Relaxed structures from a DFT study of the aqueous half-reaction [Cu(C6H4O2)(H2O)2] + e⁻ ⇌ [Cu(C6H5O2)(OH)]⁻ + H2O; ligand, in any protonation state: catecholate

They can include metastable forms and fragments. Learned potentials proposed many of the starting structures.

A dissolved species (6 C, 1 Cu, 6 H and 3 O atoms, charge -1, singlet), relaxed in B3LYP-D4 in a continuum of water:
16
pbc="F F F"
Cu -2.677 1.295 -0.698
O -0.813 1.32 -0.683
C -0.019 0.388 -0.156
C -0.446 -0.772 0.514
C 0.481 -1.688 1.031
C 1.853 -1.464 0.891
C 2.303 -0.312 0.226
C 1.381 0.594 -0.287
O 1.796 1.726 -0.941
H -1.521 -0.944 0.622
H 0.12 -2.583 1.547
H 2.577 -2.177 1.293
H 3.371 -0.113 0.102
O -4.523 1.372 -0.687
H -4.862 1.164 -1.57
H 0.98 2.195 -1.204

A dissolved species (6 C, 1 Cu, 6 H and 3 O atoms, charge -1, singlet), relaxed in B3LYP-D4 in a continuum of water:
16
pbc="F F F"
Cu -1.678 0.753 1.712
O 0.012 1.502 0.605
C 0.403 0.501 -0.174
C 1.49 0.605 -1.066
C 1.888 -0.467 -1.883
C 1.197 -1.679 -1.824
C 0.108 -1.814 -0.944
C -0.308 -0.757 -0.118
O -1.346 -0.884 0.719
H 2.028 1.558 -1.11
H 2.737 -0.345 -2.563
H 1.494 -2.522 -2.455
H -0.442 -2.759 -0.888
O -2.577 2.012 2.951
H -1.988 2.691 3.321
H -3.017 1.608 3.717

A dissolved species (6 C, 1 Cu, 6 H and 3 O atoms, charge -1, singlet), relaxed in B3LYP-D4 in a continuum of water:
16
pbc="F F F"
Cu -0.035 1.648 2.579
O -0.678 -2.447 0.829
C -0.289 -1.506 -0.089
C -0.128 -1.841 -1.43
C 0.271 -0.859 -2.351
C 0.503 0.447 -1.911
C 0.339 0.781 -0.558
C -0.059 -0.185 0.382
O -0.243 0.026 1.685
H -0.316 -2.87 -1.748
H 0.398 -1.122 -3.404
H 0.814 1.219 -2.62
H 0.519 1.803 -0.21
O 0.223 3.188 3.565
H -0.72 -1.98 1.687
H -0.6 3.698 3.593

A dissolved species with 12 outer waters (6 C, 1 Cu, 30 H and 15 O atoms, charge -1, singlet), relaxed in B3LYP-D4 in a continuum of water:
52
pbc="F F F"
Cu -0.514 -1.435 -0.993
O 1.216 -0.772 -0.731
C 2.344 -1.498 -0.68
C 2.356 -2.9 -0.798
C 3.543 -3.633 -0.708
C 4.758 -2.974 -0.498
C 4.772 -1.579 -0.39
C 3.59 -0.845 -0.485
O 3.661 0.525 -0.33
H 1.398 -3.406 -0.951
H 3.512 -4.722 -0.799
H 5.692 -3.536 -0.423
H 5.709 -1.039 -0.231
O -2.298 -1.921 -1.141
H -2.423 -2.719 -1.675
H 2.928 1.003 -0.805
O -2.029 0.548 1.985
H -1.05 0.471 1.926
H -2.408 -0.35 1.794
O 0.7 0.601 1.581
H 1.563 0.775 2.019
H 0.926 0.087 0.766
O -2.61 2.127 -0.134
H -3.244 2.806 0.142
H -2.456 1.568 0.675
O 0.091 2.94 0.188
H -0.855 2.793 -0.027
H 0.31 2.176 0.773
O -4.63 0.587 -4.158
H -5.596 0.66 -4.154
H -4.388 0.424 -3.212
O 3.327 1.075 2.385
H 3.505 2.01 2.573
H 3.559 0.96 1.436
O 6.127 1.825 -0.649
H 5.906 2.744 -0.861
H 5.258 1.378 -0.555
O -3.25 -1.811 1.362
H -2.89 -1.947 0.441
H -4.148 -1.447 1.203
O -2.871 1.552 4.405
H -2.801 2.514 4.319
H -2.559 1.201 3.536
O 1.648 1.68 -1.74
H 1.107 2.245 -1.137
H 1.3 0.773 -1.564
O -5.62 -0.501 0.529
H -6.341 -1.069 0.218
H -5.106 -0.268 -0.286
O -3.94 0.116 -1.552
H -3.468 0.871 -1.13
H -3.312 -0.663 -1.46
